Relaxed structures: Zn0.1875Cd0.8125Se/Zn0.375Cd0.25Mg0.375Se0.875Te0.125 on InP(001)

Each layer is strained to the substrate's lattice, and an alloy is one quasirandom cell.

Bulk Zn0.375Cd0.25Mg0.375Se0.875Te0.125, strained in its (001) plane (4 Cd, 6 Mg, 14 Se, 2 Te and 6 Zn atoms), relaxed in r2SCAN+rVV10:
32
Lattice="8.3226 0 0 0 8.3226 0 0 0 11.9771" pbc="T T T"
Zn 0.034 0.027 0.731
Mg 4.156 0.005 0.742
Zn 0.031 4.13 0.707
Mg 4.154 4.106 0.689
Se 6.305 4.206 2.091
Se 6.312 8.264 2.092
Se 2.032 0.111 2.156
Se 2.033 4.04 2.16
Zn 2.052 2.06 3.631
Cd 6.237 2.065 3.644
Cd 2.073 6.246 3.634
Mg 6.246 6.246 3.648
Se 0.106 2.024 5.103
Se 4.027 2.046 5.128
Se 4.209 6.321 5.211
Se 8.273 6.306 5.173
Cd 0.048 4.143 6.638
Mg 4.154 4.161 6.558
Cd 0.017 0.03 6.848
Mg 4.108 0.054 6.79
Te 6.21 4.11 8.35
Se 6.173 0.058 8.353
Te 2.143 4.166 8.427
Se 2.115 8.321 8.449
Zn 2.06 1.995 9.891
Zn 6.262 1.994 9.856
Zn 2.055 6.329 9.897
Mg 6.247 6.36 9.921
Se 4.173 2.028 11.192
Se 8.315 2.052 11.279
Se 4.083 6.249 11.283
Se 0.075 6.264 11.363

A superlattice of the two layers (26 Cd, 9 Mg, 46 Se, 2 Te and 13 Zn atoms), relaxed in r2SCAN:
96
Lattice="8.3226 0 0 0 8.3226 0 0 0 36.6214" pbc="T T T"
Zn 0.021 0.014 0.711
Cd 4.154 0.013 0.703
Cd 4.148 4.145 0.707
Cd 0.012 4.152 0.693
Se 1.965 0.001 2.199
Se 6.368 0.026 2.171
Se 2.067 4.167 2.317
Se 6.253 4.151 2.291
Cd 6.326 6.282 3.836
Cd 1.999 2.051 3.87
Cd 6.326 2.054 3.871
Cd 2.001 6.279 3.873
Se 4.173 6.255 5.349
Se 4.163 2.073 5.359
Se 0.001 2.083 5.607
Se 8.313 6.25 5.596
Zn -0.001 0.002 6.954
Cd 4.164 -0.001 6.958
Zn -0.001 4.17 6.961
Cd 4.164 4.167 6.953
Se 1.969 0.001 8.409
Se 6.356 0.002 8.411
Se 1.966 4.164 8.432
Se 6.36 4.163 8.435
Cd 2.016 2.067 10.043
Cd 6.31 2.067 10.043
Cd 2.016 6.258 10.04
Cd 6.31 6.258 10.041
Se 4.164 2.081 11.569
Se 4.164 6.241 11.565
Se 0.001 1.965 11.747
Se 0.002 6.354 11.741
Cd 0 4.162 13.198
Cd 4.169 4.163 13.185
Zn 0.001 8.317 13.215
Cd 4.168 8.32 13.193
Se 1.973 8.318 14.677
Se 6.358 8.304 14.689
Se 2.085 4.16 14.787
Se 6.246 4.175 14.8
Cd 2.027 2.046 16.343
Cd 6.299 2.047 16.334
Cd 2.033 6.27 16.348
Cd 6.307 6.271 16.392
Se 4.167 2.064 17.871
Se 4.15 6.246 17.908
Se 8.32 2.081 18.04
Se 0.033 6.239 18.076
Mg 4.158 0.01 19.346
Mg 4.156 4.138 19.342
Zn 0.018 0.017 19.408
Zn 0.019 4.141 19.428
Se 6.285 8.266 20.748
Se 2.048 0.1 20.794
Se 2.052 4.051 20.834
Se 6.279 4.216 20.783
Zn 2.058 2.051 22.288
Cd 6.223 2.061 22.311
Cd 2.087 6.255 22.308
Mg 6.246 6.263 22.317
Se 0.105 2.018 23.754
Se 4.02 2.021 23.802
Se 8.275 6.307 23.83
Se 4.22 6.312 23.884
Mg 4.129 4.145 25.208
Cd 0.031 4.138 25.295
Cd 0.024 0.028 25.509
Mg 4.126 0.032 25.462
Se 6.18 0.056 27.019
Te 6.186 4.11 27.001
Te 2.133 4.166 27.079
Se 2.128 8.318 27.103
Zn 2.065 1.994 28.542
Zn 6.248 1.998 28.518
Zn 2.068 6.327 28.554
Mg 6.251 6.356 28.577
Se 4.164 2.044 29.869
Se 8.314 2.047 29.919
Se 0.078 6.263 30.004
Se 4.09 6.258 29.956
Zn 0.025 4.126 31.318
Zn 0.026 0.026 31.352
Mg 4.135 0.021 31.394
Mg 4.134 4.121 31.354
Se 6.319 4.208 32.714
Se 6.312 8.268 32.719
Se 2.006 0.112 32.804
Se 1.996 4.028 32.802
Zn 2 2.058 34.295
Cd 6.28 2.072 34.276
Cd 2.029 6.235 34.27
Mg 6.309 6.246 34.265
Se 4.039 2.085 35.684
Se 4.225 6.233 35.73
Se 0.09 1.974 35.835
Se 8.273 6.358 35.884
